Relaxed point defects in InF2I3Rb2 (P4/mmm)

Each is one defect in a periodic cell, named by the atoms that it adds and removes. Nearby atoms may have rearranged, and its site needn't be the most stable one. Unless it was free, the lattice is the bulk crystal's, which may come from another functional.

One F vacancy (F11I18In6Rb12, charge +1), relaxed in r2SCAN+rVV10:
47
Lattice="4.2878 -8.5756 0 8.5756 8.5756 0 0 4.2878 14.0002" pbc="T T T"
F 8.576 -2.142 0.001
F 3.901 -1.975 0.017
F 6.378 -0.118 0.004
F 10.74 -0.062 0.004
In 4.243 0.133 0.004
F 4.408 2.22 0.009
F 10.802 3.95 0
In 4.331 4.331 0
In 8.586 8.289 0
I 4.318 -4.37 2.714
I 8.556 8.636 2.717
I 4.261 -0.008 2.808
I 8.579 0.007 2.792
I 4.29 4.285 2.794
I 8.604 4.301 2.787
Rb 2.154 -2.15 4.809
Rb 6.428 -2.137 4.814
Rb 6.425 2.142 4.811
Rb 10.683 2.145 4.843
Rb 6.423 6.427 4.808
Rb 2.189 2.145 4.855
I 8.567 8.587 6.939
I 4.289 -4.284 6.996
I 8.577 0.002 6.997
I 4.293 4.284 7.008
I 8.567 4.296 6.987
I 4.295 -0.014 7.052
Rb 10.675 6.432 9.146
Rb 6.471 -2.149 9.156
Rb 2.135 2.15 9.194
Rb 10.725 2.137 9.185
Rb 6.437 2.152 9.193
Rb 6.438 6.433 9.189
I 8.577 0.005 11.203
I 4.264 4.276 11.21
I 8.577 4.291 11.202
I 8.599 8.581 11.196
I 4.253 -4.209 11.283
I 4.307 -0.059 11.284
F 6.417 0.064 13.997
In 4.285 0.29 13.996
In 8.539 4.249 13.999
F 2.069 4.63 13.996
F 8.457 6.359 13.987
In 8.625 8.447 13.995
F 6.491 8.7 13.995
F 8.973 10.554 13.98

One I vacancy (F12I17In6Rb12, charge +1), loosely relaxed in r2SCAN+rVV10:
47
Lattice="4.2878 -8.5756 0 8.5756 8.5756 0 0 4.2878 14.0002" pbc="T T T"
F 2.145 -4.284 0.023
In 4.291 -4.322 0.018
F 6.43 -4.307 0.022
F 4.262 -2.168 0.046
F 8.606 -2.13 0.022
In 4.272 -0.016 0.021
In 8.597 0.017 0.02
F 4.269 2.131 0.022
F 8.608 2.172 0.04
In 4.293 4.288 0.012
F 6.445 4.308 0.011
In 8.581 4.324 0.019
F 4.287 -6.531 0.101
F 2.05 -0.009 0.101
F 6.435 -0.001 0.055
F 10.818 0.004 0.102
F 8.583 6.531 0.103
I 4.286 -4.447 2.814
I 4.173 -0.03 2.815
I 8.693 0.023 2.813
I 4.301 4.289 2.812
I 8.575 4.441 2.818
Rb 6.424 -2.144 4.753
Rb 6.439 2.142 4.776
Rb 2.198 -2.196 4.855
Rb 2.197 2.177 4.86
Rb 10.658 2.203 4.853
Rb 6.383 6.402 4.87
I 8.563 8.59 6.813
I 4.3 -4.29 6.979
I 4.316 -0.011 6.986
I 8.569 0.007 6.973
I 4.302 4.281 7.023
I 8.547 4.306 7.031
Rb 6.487 -2.1 9.118
Rb 2.201 2.083 9.127
Rb 10.675 2.097 9.116
Rb 10.656 6.501 9.118
Rb 6.426 2.154 9.241
Rb 6.434 6.43 9.248
I 4.284 -4.28 10.915
I 4.28 -0.089 11.228
I 8.574 0.01 11.215
I 4.216 4.262 11.235
I 8.645 4.32 11.234
I 8.576 8.668 11.218
In 4.29 -4.288 13.604

One I vacancy (F12I17In6Rb12, charge -1), loosely relaxed in r2SCAN+rVV10:
47
Lattice="4.2878 -8.5756 0 8.5756 8.5756 0 0 4.2878 14.0002" pbc="T T T"
F 4.382 -2.146 0.008
F 8.553 6.264 0.04
F 4.325 -6.272 0.061
F 2.318 -0.004 0.09
F 10.555 0.002 0.086
In 8.581 8.571 0.715
I 4.292 -4.259 2.835
I 4.359 0.001 2.842
I 8.541 -0.003 2.84
I 4.281 4.286 2.803
I 8.547 4.256 2.825
Rb 2.132 -2.131 4.677
Rb 2.137 2.122 4.676
Rb 10.721 2.147 4.721
Rb 6.441 6.448 4.693
Rb 6.431 2.161 4.845
Rb 6.432 -2.154 4.859
I 8.582 8.587 6.783
I 4.267 -4.288 6.927
I 8.602 4.327 6.944
I 4.251 -0.003 6.984
I 8.602 0.02 7.012
I 4.275 4.285 6.951
Rb 6.441 2.138 9.134
Rb 6.435 6.436 9.104
Rb 6.34 -2.213 9.304
Rb 2.063 2.225 9.252
Rb 10.797 2.221 9.269
Rb 10.82 6.347 9.263
I 8.575 -0.003 11.139
I 4.265 0.111 11.131
I 4.369 4.321 11.138
I 8.508 4.274 11.133
I 8.582 8.486 11.089
I 4.3 -4.291 11.357
In 8.572 8.535 13.939
F 2.142 -0.003 13.974
In 4.293 0.035 13.963
F 6.458 0.039 13.972
In 8.576 -0.003 13.965
F 8.511 2.12 13.985
In 4.328 4.297 13.973
F 6.437 4.285 13.998
In 8.546 4.273 13.964
F 8.484 6.432 13.983
F 4.359 6.45 13.997
F 6.408 8.533 13.957

One Rb vacancy (F12I18In6Rb11, charge -1), relaxed in r2SCAN+rVV10:
47
Lattice="4.2878 -8.5756 0 8.5756 8.5756 0 0 4.2878 14.0002" pbc="T T T"
In 4.286 -4.288 0.015
In 4.287 -0.004 0.016
In 8.573 -0.001 0.015
In 4.287 4.285 0.025
In 8.576 4.288 0.01
F 8.559 6.426 0.004
In 8.574 8.575 0.016
I 4.307 -4.311 2.8
I 4.273 0.032 2.797
I 8.557 0.021 2.825
I 4.247 4.251 2.804
I 8.585 4.263 2.823
I 8.613 8.616 2.796
Rb 6.415 -2.257 4.832
Rb 2.157 -2.028 4.823
Rb 6.301 2.139 4.837
Rb 10.849 2.155 4.838
Rb 6.432 6.433 4.779
I 4.252 -4.259 7.031
I 4.327 -0.027 7.027
I 8.582 0.019 6.97
I 4.33 4.334 7.03
I 8.584 4.27 6.971
I 8.544 8.526 7.032
Rb 2.152 2.144 9.009
Rb 6.442 -2.146 9.22
Rb 6.433 2.148 9.19
Rb 10.719 2.146 9.184
Rb 6.43 6.435 9.217
Rb 10.72 6.436 9.208
I 4.294 -4.312 11.2
I 4.268 0.023 11.196
I 8.585 0.016 11.201
I 4.281 4.276 11.2
I 8.579 4.296 11.195
I 8.589 8.594 11.2
F 4.272 -2.146 13.955
F 6.433 -0.011 13.956
F 4.3 2.141 13.971
F 8.577 2.147 13.987
F 2.142 4.261 13.967
F 6.439 4.288 13.975
F 10.71 4.286 13.987
F 4.293 6.431 13.958
F 8.573 6.43 13.996
F 6.434 8.569 13.988
F 10.713 8.572 13.989

One In vacancy (F12I18In5Rb12, charge -3), loosely relaxed in r2SCAN+rVV10:
47
Lattice="4.2878 -8.5756 0 8.5756 8.5756 0 0 4.2878 14.0002" pbc="T T T"
F 8.476 -2.163 0.01
F 6.436 -0.006 -0.001
In 8.565 0.009 0.01
F 10.527 0.056 0.013
F 8.395 2.168 0.038
F 6.391 4.228 0.018
In 4.294 4.289 -0.001
In 8.576 4.286 0.017
F 8.493 6.251 0.07
I 4.294 -4.187 2.83
I 4.289 4.282 2.839
I 8.577 8.575 2.808
I 4.377 0.029 2.858
I 8.501 -0.047 2.881
I 8.584 4.158 2.897
Rb 2.072 -2.078 4.705
Rb 2.056 2.085 4.694
Rb 10.811 2.072 4.725
Rb 6.523 6.484 4.708
Rb 6.42 -2.153 4.835
Rb 6.433 2.142 4.84
I 4.278 -4.284 6.897
I 4.29 0.016 6.983
I 8.588 -0.003 7.038
I 4.279 4.289 6.964
I 8.571 4.272 7.014
I 8.588 8.571 7.098
Rb 6.434 2.147 9.161
Rb 6.448 6.437 9.164
Rb 6.342 -2.197 9.292
Rb 2.056 2.216 9.271
Rb 10.81 2.2 9.302
Rb 10.794 6.362 9.286
I 4.279 0.126 11.099
I 4.363 4.336 11.117
I 8.492 4.256 11.142
I 4.29 -4.288 11.185
I 8.575 0.006 11.159
I 8.577 8.469 11.165
F 4.403 -1.962 13.917
F 2.15 -0.012 13.998
In 4.301 0.001 13.977
F 6.485 0.075 13.979
F 4.464 2.12 13.958
F 2.345 4.251 13.996
In 4.307 4.282 13.989
F 4.408 6.455 13.986

One interstitial F atom (F13I18In6Rb12, charge -1), loosely relaxed in r2SCAN+rVV10:
49
Lattice="4.2878 -8.5756 0 8.5756 8.5756 0 0 4.2878 14.0002" pbc="T T T"
F 6.457 -4.301 0.048
F 8.57 -2.157 0.041
F 6.455 -0.014 0.021
In 8.6 -0.015 0.011
F 4.317 2.133 0.025
F 2.192 -4.274 0.059
F 8.587 2.108 0.131
In 4.306 4.275 0.083
F 6.428 4.27 0.138
In 8.599 4.277 0.07
I 8.6 8.621 2.388
I 4.29 -4.278 2.801
I 4.293 -0.01 2.788
I 8.649 -0.042 2.825
I 4.302 4.27 2.888
I 8.66 4.258 2.868
Rb 6.443 -2.157 4.795
Rb 2.012 -1.991 4.835
Rb 1.982 1.967 4.842
Rb 6.476 2.145 4.795
Rb 10.971 1.94 4.894
Rb 6.684 6.612 4.857
F 8.671 8.533 4.978
I 4.301 -4.249 6.971
I 4.296 0.014 6.962
I 8.594 0.01 6.989
I 4.322 4.297 6.958
I 8.618 4.287 7.026
I 8.542 8.635 7.773
Rb 6.475 -2.114 9.136
Rb 6.456 2.152 9.134
Rb 2.253 2.18 9.211
Rb 6.371 6.411 9.244
Rb 10.624 2.187 9.323
Rb 10.75 6.413 9.257
I 4.354 -4.302 10.992
I 4.338 0.057 11.151
I 4.332 4.312 11.165
I 8.494 4.308 11.194
I 8.556 -0.001 11.259
I 8.578 8.514 11.342
F 4.307 -2.1 13.689
F 2.215 4.268 13.742
F 10.693 4.271 13.697
In 4.308 -4.291 13.75
F 8.568 10.693 13.843
In 4.316 -0.007 13.99
F 4.357 2.137 13.965
In 4.316 4.278 13.982

One interstitial I atom (F12I19In6Rb12, charge +1), loosely relaxed in r2SCAN+rVV10:
49
Lattice="4.2878 -8.5756 0 8.5756 8.5756 0 0 4.2878 14.0002" pbc="T T T"
F 6.409 -4.357 0.042
F 2.094 0.027 0.036
In 4.283 -0.015 0.019
F 10.782 -0.013 0.042
F 8.592 -2.18 0.101
F 6.433 -0.051 0.118
In 8.588 -0.044 0.059
F 4.302 2.117 0.072
In 4.293 4.255 0.058
F 6.45 4.266 0.057
I 8.592 7.577 2.523
I 4.247 -3.776 2.63
I 4.265 -6.736 2.688
I 4.178 0.002 2.84
I 8.643 4.127 2.764
I 8.709 0.005 2.865
I 4.245 4.242 2.865
Rb 6.425 2.105 4.804
Rb 6.502 -2.097 4.873
Rb 6.355 6.347 4.966
Rb 2.152 -2.174 5.061
Rb 2.339 2.158 5.126
Rb 10.532 2.172 5.17
I 4.316 -4.294 6.963
I 4.345 -0.043 7.046
I 8.544 8.564 6.963
I 8.548 -0.031 7.095
I 4.333 4.284 7.096
I 8.513 4.304 7.094
Rb 6.483 -2.159 9.191
Rb 2.16 2.11 9.166
Rb 10.676 2.069 9.239
Rb 10.679 6.404 9.154
Rb 6.464 2.16 9.256
Rb 6.421 6.403 9.296
I 4.285 -4.315 10.958
I 4.294 -0.013 11.036
I 8.595 8.513 11.136
I 4.259 4.277 11.233
I 8.55 -0.017 11.271
I 8.608 4.245 11.267
In 4.293 -4.347 13.69
F 4.291 -2.184 13.654
F 8.615 10.648 13.672
In 4.296 -0.017 13.781
F 4.25 2.131 13.863
In 8.586 8.508 13.923
F 8.582 6.38 13.995
F 10.742 8.489 13.97

One interstitial I atom (F12I19In6Rb12, charge -1), loosely relaxed in r2SCAN+rVV10:
49
Lattice="4.2878 -8.5756 0 8.5756 8.5756 0 0 4.2878 14.0002" pbc="T T T"
In 4.324 -8.506 0.02
In 4.315 -4.285 0.008
F 2.137 -4.084 0.05
F 8.709 -2.158 0.035
F 6.431 -0.138 0.043
F 10.72 -0.055 0.046
In 4.237 0.022 0.02
F 6.444 4.382 0.038
F 4.319 -2.135 0.075
In 8.576 -0.014 0.056
F 8.581 2.162 0.06
In 8.58 4.34 0.055
F 8.417 6.475 0.058
I 2.136 2.067 0.96
I 4.164 -4.207 2.868
I 4.441 -0.141 2.897
I 8.566 -0.006 2.872
I 8.571 4.263 2.876
I 4.41 4.389 2.853
I 8.404 8.418 2.897
Rb 2.135 2.115 4.7
Rb 6.425 2.133 4.843
Rb 10.717 2.137 4.844
Rb 6.467 -2.213 4.872
Rb 2.11 -2.11 4.872
Rb 6.415 6.408 4.939
I 4.283 -4.296 7.015
I 4.278 -0.001 7.032
I 8.576 0.003 7.043
I 4.273 4.256 7.033
I 8.585 4.279 7.056
I 8.574 8.583 7.06
Rb 6.422 -2.143 9.22
Rb 2.137 2.156 9.239
Rb 10.722 6.445 9.248
Rb 6.431 2.152 9.253
Rb 10.727 2.151 9.253
Rb 6.436 6.436 9.268
I 4.276 -4.267 11.177
I 4.284 0.025 11.179
I 8.583 0.006 11.166
I 4.29 4.291 11.181
I 8.568 4.305 11.238
I 8.585 8.582 11.236
F 2.123 3.677 13.722
F 3.677 -2.092 13.795
F 6.458 0.52 13.782
F 4.881 6.432 13.787
In 4.281 8.539 13.998

One interstitial In atom (F12I18In7Rb12, charge +3), loosely relaxed in r2SCAN+rVV10:
49
Lattice="4.2878 -8.5756 0 8.5756 8.5756 0 0 4.2878 14.0002" pbc="T T T"
F 4.262 -2.144 0.038
In 8.583 0.031 0.04
In 8.559 4.249 0.042
F 4.597 -6.447 0.092
F 6.41 -4.592 0.089
F 8.443 -2.133 0.07
F 10.74 0.014 0.098
F 6.437 0.108 0.075
F 2.161 0.31 0.088
F 8.566 2.14 0.094
F 3.976 2.158 0.089
F 10.705 4.159 0.054
F 6.403 4.268 0.099
F 8.707 6.415 0.057
In 2.144 2.147 1.398
I 4.386 -4.365 2.706
I 4.187 0.071 2.706
I 4.077 4.087 2.706
I 8.795 8.779 2.708
I 8.62 -0.108 2.828
I 8.545 4.382 2.825
Rb 6.485 2.125 4.847
Rb 10.667 2.154 4.847
Rb 2.151 -2.161 4.899
Rb 6.422 -2.117 4.891
Rb 6.43 6.422 4.912
Rb 2.142 2.157 5.213
I 4.259 -4.266 7.015
I 4.295 -0.01 7.022
I 8.59 0 7.023
I 4.319 4.303 7.013
I 8.587 4.287 7.001
I 8.549 8.564 6.971
Rb 6.444 -2.149 9.07
Rb 10.716 2.149 9.15
Rb 6.47 2.177 9.113
Rb 2.11 2.105 9.18
Rb 6.497 6.421 9.175
Rb 10.642 6.446 9.181
I 4.305 -4.227 11.126
I 4.328 0.002 11.134
I 8.546 -0.044 11.13
I 4.263 4.296 11.126
I 8.591 4.245 11.27
I 8.535 8.606 11.27
In 8.64 0.107 13.83
In 4.392 4.234 13.849
In 12.791 4.176 13.838
In 4.175 0.052 13.85

One interstitial In atom (F12I18In7Rb12, charge +1), loosely relaxed in r2SCAN+rVV10:
49
Lattice="4.2878 -8.5756 0 8.5756 8.5756 0 0 4.2878 14.0002" pbc="T T T"
In 8.553 4.21 0.017
F 4.141 2.162 0.132
F 4.364 -6.466 0.177
F 6.436 -4.375 0.18
Rb 2.149 2.137 2.096
I 4.054 -4.134 2.746
I 4.478 -0.206 2.747
I 4.514 4.451 2.729
I 8.576 -0.002 2.785
I 8.592 4.26 2.78
I 8.411 8.349 2.752
Rb 6.493 -2.316 4.808
Rb 6.378 2.097 4.787
Rb 10.761 2.129 4.788
Rb 2.115 -2.02 4.869
Rb 6.413 6.421 4.904
I 4.295 4.192 6.944
I 8.601 4.27 6.939
I 8.568 8.631 6.931
I 4.279 -4.302 6.957
I 4.297 -0.03 6.974
I 8.554 -0.01 6.976
In 2.12 2.134 8.242
Rb 6.453 6.415 9.039
Rb 6.474 -2.252 9.083
Rb 10.657 6.528 9.135
Rb 6.414 2.14 9.152
Rb 10.739 2.15 9.173
I 4.123 -4.118 11.191
I 4.494 -0.168 11.196
I 8.557 -0.023 11.155
I 8.573 4.27 11.159
I 4.44 4.467 11.182
I 8.397 8.412 11.181
Rb 2.143 2.139 11.981
F 2.145 0.042 13.804
F 4.273 2.146 13.786
F 8.676 10.668 13.833
In 8.595 0.038 13.919
F 8.408 2.149 13.915
F 6.431 8.531 13.918
In 4.297 -0.019 13.973
F 10.69 4.128 13.966
In 12.791 4.246 13.976
F 2.143 4.266 13.976
In 4.357 4.31 13.97
In 8.57 4.272 13.978
F 6.456 4.465 13.961
F 8.748 6.393 13.99

One interstitial In atom (F12I18In7Rb12, charge +2, atomic moments summing to 0.7 μB), loosely relaxed in r2SCAN+rVV10:
49
Lattice="4.2878 -8.5756 0 8.5756 8.5756 0 0 4.2878 14.0002" pbc="T T T"
F 8.423 -2.115 0.022
In 8.569 0.028 0.017
F 10.712 -0.009 0.035
F 6.431 0.13 0.028
F 8.569 2.141 0.048
F 10.715 4.133 0.011
F 6.434 4.288 0.036
In 8.578 4.254 0.019
F 8.732 6.399 0.009
F 4.54 -6.452 0.095
F 6.419 -4.539 0.094
F 2.151 0.252 0.095
F 4.031 2.162 0.1
In 2.139 2.145 1.489
I 4.289 -4.261 2.741
I 4.284 -0.031 2.745
I 8.58 8.574 2.75
I 8.592 -0.041 2.815
I 4.279 4.277 2.754
I 8.572 4.337 2.812
Rb 6.458 2.137 4.819
Rb 10.691 2.15 4.823
Rb 2.133 -2.151 4.871
Rb 6.438 -2.132 4.86
Rb 6.427 6.431 4.871
Rb 2.14 2.155 5.086
I 4.267 -4.271 7.02
I 4.297 -0.005 7.022
I 8.594 0.006 7.026
I 4.309 4.286 7.016
I 8.576 4.286 6.998
I 8.542 8.568 6.996
Rb 6.437 -2.145 9.094
Rb 6.461 2.172 9.129
Rb 2.119 2.113 9.182
Rb 10.715 2.143 9.162
Rb 6.477 6.432 9.173
Rb 10.668 6.439 9.176
I 4.306 -4.241 11.192
I 4.32 -0.011 11.176
I 8.554 -0.033 11.18
I 4.265 4.302 11.192
I 8.578 4.267 11.232
I 8.557 8.591 11.229
In 4.21 0.033 13.895
In 8.634 0.092 13.907
In 4.358 4.251 13.904
In 8.513 12.767 13.912
F 4.267 2.143 13.991

F in place of one Rb atom (F13I18In6Rb11, charge +2), loosely relaxed in r2SCAN+rVV10:
48
Lattice="4.2878 -8.5756 0 8.5756 8.5756 0 0 4.2878 14.0002" pbc="T T T"
F 2.036 -0.01 0.014
F 4.223 2.122 0.033
F 4.293 -2.169 0.088
In 8.571 0.049 0.133
F 8.541 6.553 0.132
F 6.373 0.026 0.176
F 8.604 2.205 0.178
F 10.807 0.072 0.277
I 4.152 -4.583 2.615
I 4.357 4.379 2.674
I 3.968 -0.165 2.804
I 8.74 4.59 2.789
I 8.508 -0.017 2.914
I 1.607 1.7 2.88
Rb 6.356 2.321 4.509
Rb 6.348 -2.615 4.668
Rb 10.64 2.264 4.829
Rb 6.346 6.352 4.771
Rb 1.87 -1.757 5.174
I 8.111 -0.004 6.935
I 4.096 -4.108 6.967
I 5.197 -0.032 6.977
I 4.317 4.27 7.025
I 8.462 4.264 7.018
I 7.913 8.559 7.049
F 3.019 -0.156 7.174
Rb 1.996 2.018 8.623
Rb 10.525 6.547 9.119
Rb 10.523 2.207 9.245
Rb 6.49 -2.338 9.305
Rb 6.501 2.351 9.391
Rb 6.377 6.332 9.423
I 4.199 -4.326 10.943
I 4.236 0.018 10.963
I 8.498 -0.029 11.165
I 4.137 4.112 11.213
I 8.558 8.728 11.205
I 8.645 4.417 11.369
In 4.235 -4.278 13.636
In 4.279 0.002 13.716
F 4.269 -2.171 13.867
F 6.39 -0.008 13.948
In 8.571 0.025 13.938
F 2.164 0.065 13.921
In 4.244 4.279 13.936
F 6.438 8.581 13.934
F 8.577 2.194 13.953
In 8.577 8.639 13.988

F in place of one Rb atom (F13I18In6Rb11, charge -2), loosely relaxed in r2SCAN+rVV10:
48
Lattice="4.2878 -8.5756 0 8.5756 8.5756 0 0 4.2878 14.0002" pbc="T T T"
F 2.109 0 0
In 4.263 -0.013 0.014
F 10.684 0.007 0.048
In 12.834 -0.006 0.02
In 8.559 4.284 0.007
In 8.548 -0.003 0.086
F 8.528 6.426 0.073
I 4.267 4.23 2.635
I 4.231 -4.375 2.744
I 4.291 -0.098 2.765
I 8.465 4.211 2.806
I 8.578 8.622 2.809
I 8.41 -0.02 2.868
Rb 2.123 -2.07 4.765
Rb 10.706 2.12 4.799
Rb 6.358 6.431 4.759
Rb 6.539 -3.018 5.035
Rb 5.674 2.232 5.039
F 3.087 2.989 5.433
I 8.509 0.115 6.95
I 8.557 4.29 6.946
I 4.476 -0.39 7.033
I 8.447 8.433 6.998
I 3.996 -4.298 7.094
I 4.681 4.751 7.445
Rb 2.343 2.205 7.798
Rb 10.72 2.108 9.17
Rb 6.427 2.159 9.181
Rb 10.664 6.457 9.239
Rb 6.43 -2.219 9.356
Rb 6.616 6.561 9.55
I 8.545 0.05 11.137
I 4.269 -4.336 11.217
I 4.243 0.049 11.15
I 4.264 4.212 11.236
I 8.636 4.249 11.242
I 8.741 8.78 11.207
F 6.431 8.554 13.824
F 4.257 -2.152 13.921
F 6.412 -0.011 13.871
In 8.563 -0.001 13.929
F 8.567 2.154 13.924
F 6.425 4.31 13.941
F 4.277 6.427 13.864
In 4.269 -0.01 13.965
F 4.281 2.119 13.96
F 8.562 6.428 13.957
F 10.695 8.552 13.992

F in place of one Rb atom (F13I18In6Rb11, charge +1, atomic moments summing to 0.7 μB), loosely relaxed in r2SCAN+rVV10:
48
Lattice="4.2878 -8.5756 0 8.5756 8.5756 0 0 4.2878 14.0002" pbc="T T T"
F 4.348 -2.145 0.008
F 8.585 -2.092 0.036
F 2.152 0.012 0.029
F 6.433 4.338 0.001
In 4.309 0.021 0.056
F 6.454 0.077 0.1
In 8.602 0.067 0.097
F 8.605 2.23 0.122
F 8.55 6.541 0.101
F 10.755 0.071 0.161
I 4.265 -4.527 2.615
I 4.146 4.117 2.711
I 0.189 0.707 2.783
I 8.698 4.581 2.783
I 4.325 -0.245 2.861
I 8.615 0.03 2.897
Rb 6.399 2.322 4.519
Rb 6.437 -2.514 4.68
Rb 6.306 6.332 4.691
Rb 10.618 2.339 4.846
Rb 1.963 -1.7 5.071
I 4.153 -4.094 6.939
I 8.139 0.01 6.943
I 5.196 -0.005 7.012
I 4.304 4.25 7.016
I 8.495 4.329 6.986
I 8.006 8.583 7.007
F 3.022 -0.112 7.184
Rb 2.002 2.051 8.778
Rb 10.602 6.523 9.113
Rb 10.625 2.277 9.241
Rb 6.468 -2.349 9.398
Rb 6.513 2.381 9.388
Rb 6.368 6.365 9.364
I 4.22 0.076 10.946
I 4.236 -4.328 11.165
I 8.557 0.049 11.169
I 8.529 8.686 11.183
I 4.222 4.175 11.278
I 8.632 4.43 11.318
F 4.253 -2.069 13.725
In 4.281 0.053 13.729
F 6.406 0.019 13.841
In 4.304 -4.207 13.933
F 2.154 0.103 13.878
In 8.571 0.039 13.962
F 4.295 6.441 13.968
In 8.576 8.664 13.969

F in place of one In atom (F13I18In5Rb12, charge +2), loosely relaxed in r2SCAN+rVV10:
48
Lattice="4.2878 -8.5756 0 8.5756 8.5756 0 0 4.2878 14.0002" pbc="T T T"
F 8.647 8.475 2.455
I 4.338 -4.699 2.553
I 8.849 0.012 2.595
I 4.282 4.288 2.591
I 8.536 4.557 2.607
I 4.091 -0.004 2.65
Rb 6.418 -2.119 4.525
I 8.615 8.528 4.478
Rb 6.456 2.123 4.554
Rb 2.475 -2.465 4.671
Rb 10.467 2.384 4.74
Rb 2.391 2.373 4.81
Rb 6.173 6.206 4.778
I 4.245 -0.039 6.808
I 8.581 0.032 6.805
I 8.526 4.43 6.902
I 4.285 4.296 6.998
I 4.314 -4.393 7.056
I 8.553 8.582 7.371
Rb 6.457 -2.078 8.966
Rb 6.42 2.151 9.007
Rb 2.235 2.156 9.127
Rb 10.573 2.213 9.092
Rb 6.333 6.424 9.187
Rb 10.78 6.369 9.16
I 4.322 -0.048 11.038
I 8.523 0.032 11.029
I 4.161 4.301 11.129
I 8.519 4.336 11.073
I 8.567 8.745 11.093
F 4.304 -2.234 13.495
F 10.806 4.282 13.459
I 4.287 -4.288 13.637
F 2.157 -0.008 13.817
F 6.432 0.036 13.82
In 8.588 0.002 13.805
In 4.301 0.056 13.816
F 8.681 2.145 13.826
F 2.034 4.296 13.798
In 8.556 4.264 13.846
F 6.451 8.54 13.806
F 8.583 10.819 13.778
F 4.219 2.17 13.926
In 4.323 4.309 13.893
F 4.248 6.435 13.855
F 8.661 6.401 13.862
In 8.588 8.518 13.86
F 6.439 4.268 13.953

F in place of one In atom (F13I18In5Rb12, charge -2), loosely relaxed in r2SCAN+rVV10:
48
Lattice="4.2878 -8.5756 0 8.5756 8.5756 0 0 4.2878 14.0002" pbc="T T T"
F 2.154 -4.29 0.037
F 6.471 -4.197 0.05
F 8.462 -2.158 0.02
In 4.3 0.001 0.048
F 4.34 2.166 0.03
F 8.451 6.221 0.041
In 4.293 -4.253 0.132
F 4.464 -2.175 0.058
In 8.528 0.011 0.05
F 10.476 0.121 0.063
F 6.37 4.203 0.054
In 4.279 4.294 0.072
In 8.558 4.269 0.059
F 4.424 -6.16 0.516
I 8.575 8.524 2.796
I 4.342 0.028 2.874
I 8.453 -0.048 2.899
I 8.589 4.154 2.905
I 4.268 4.287 2.888
I 4.265 -4.09 3.073
Rb 10.804 2.035 4.654
Rb 2.037 2.068 4.683
Rb 6.516 6.48 4.68
Rb 2.002 -2.037 4.77
Rb 6.419 2.149 4.838
Rb 6.454 -2.134 4.908
I 4.301 -0.05 7.018
I 8.603 -0.002 6.993
I 4.292 4.258 6.975
I 8.599 4.276 7
I 8.565 8.629 7.083
I 4.34 -4.319 7.425
Rb 6.616 -2.07 9.206
Rb 10.611 2.052 9.219
Rb 6.464 6.422 9.199
Rb 10.601 6.526 9.195
Rb 2.316 2.001 9.303
Rb 6.453 2.101 9.258
I 4.304 -4.259 10.734
I 4.391 4.269 11.126
I 8.608 -0.01 11.232
I 8.592 4.29 11.158
I 8.556 8.592 11.176
I 4.356 -0.162 11.254
F 4.212 -4.056 12.616
F 2.371 4.153 13.763
F 6.415 4.289 13.974
F 8.361 6.461 13.99

F in place of one In atom (F13I18In5Rb12, charge -4), loosely relaxed in r2SCAN+rVV10:
48
Lattice="4.2878 -8.5756 0 8.5756 8.5756 0 0 4.2878 14.0002" pbc="T T T"
F 2.148 -4.297 -0.001
F 8.433 -2.17 0.023
F 0.006 0.009 0.009
F 6.432 0 0.004
In 8.533 -0.006 0.025
F 10.468 0.071 0.043
F 6.372 4.217 0.019
In 8.568 4.244 0.033
In 4.292 4.288 0.003
F 8.323 2.151 0.056
F 8.432 6.184 0.147
I 4.287 -4.182 2.839
I 8.489 -0.056 2.936
I 4.381 0.035 2.877
I 8.588 4.118 2.949
I 4.302 4.287 2.868
I 8.583 8.56 2.904
Rb 2.075 -2.086 4.712
Rb 2.055 2.087 4.689
Rb 10.819 2.056 4.741
Rb 6.534 6.475 4.714
Rb 6.403 -2.161 4.842
Rb 6.426 2.135 4.859
I 4.269 -4.287 6.865
I 4.279 0.013 6.97
I 8.594 -0.013 7.043
I 4.273 4.3 6.962
I 8.587 4.272 7.037
I 8.593 8.571 7.146
Rb 6.441 2.147 9.144
Rb 6.461 6.443 9.158
Rb 6.328 -2.191 9.298
Rb 2.041 2.231 9.269
Rb 10.809 2.199 9.316
Rb 10.79 6.372 9.293
I 4.272 -4.272 11.106
I 8.565 -0.002 11.139
I 4.275 0.165 11.05
I 4.379 4.343 11.064
I 8.483 4.251 11.124
I 8.571 8.467 11.163
F 4.462 -1.896 13.852
F 4.542 2.136 13.946
In 4.305 0.042 13.966
F 6.501 0.08 13.986
F 2.395 4.214 13.953
In 4.331 4.293 13.976
F 4.437 6.459 13.982

F in place of one In atom (F13I18In5Rb12, charge +1, atomic moments summing to 0.8 μB), loosely relaxed in r2SCAN+rVV10:
48
Lattice="4.2878 -8.5756 0 8.5756 8.5756 0 0 4.2878 14.0002" pbc="T T T"
F 8.703 8.416 2.251
I 8.875 0.01 2.597
I 4.3 4.263 2.644
I 4.359 -4.54 2.654
I 4.052 -0.015 2.652
I 8.554 4.473 2.674
I 8.647 8.507 4.245
Rb 6.427 -2.085 4.534
Rb 6.469 2.089 4.545
Rb 2.449 -2.449 4.776
Rb 2.348 2.373 4.837
Rb 10.526 2.362 4.775
Rb 6.217 6.199 4.797
I 4.26 -0.038 6.821
I 8.599 0.028 6.825
I 4.259 4.313 7.01
I 8.552 4.392 6.964
I 4.326 -4.361 7.131
I 8.598 8.597 7.205
Rb 6.411 2.153 8.987
Rb 6.418 -2.062 9.06
Rb 6.349 6.45 9.119
Rb 2.152 2.18 9.223
Rb 10.661 2.177 9.205
Rb 10.815 6.369 9.274
I 4.32 0.105 11.009
I 8.441 4.286 11.049
I 8.559 8.539 11.031
I 8.531 0.028 11.058
I 4.213 4.348 11.099
I 4.257 -4.284 13.445
F 10.732 4.206 13.361
F 4.493 -1.881 13.551
F 2.043 4.337 13.665
F 8.433 10.479 13.672
In 8.579 0.004 13.846
In 8.545 4.232 13.831
F 2.158 -0.013 13.871
In 4.304 0.132 13.851
F 6.457 0.264 13.891
F 8.702 2.13 13.863
F 4.194 2.229 13.897
In 4.271 4.349 13.879
F 8.676 6.348 13.866
F 4.153 6.457 13.876
F 6.417 8.337 13.852
In 8.578 8.448 13.877
F 6.411 4.297 13.953
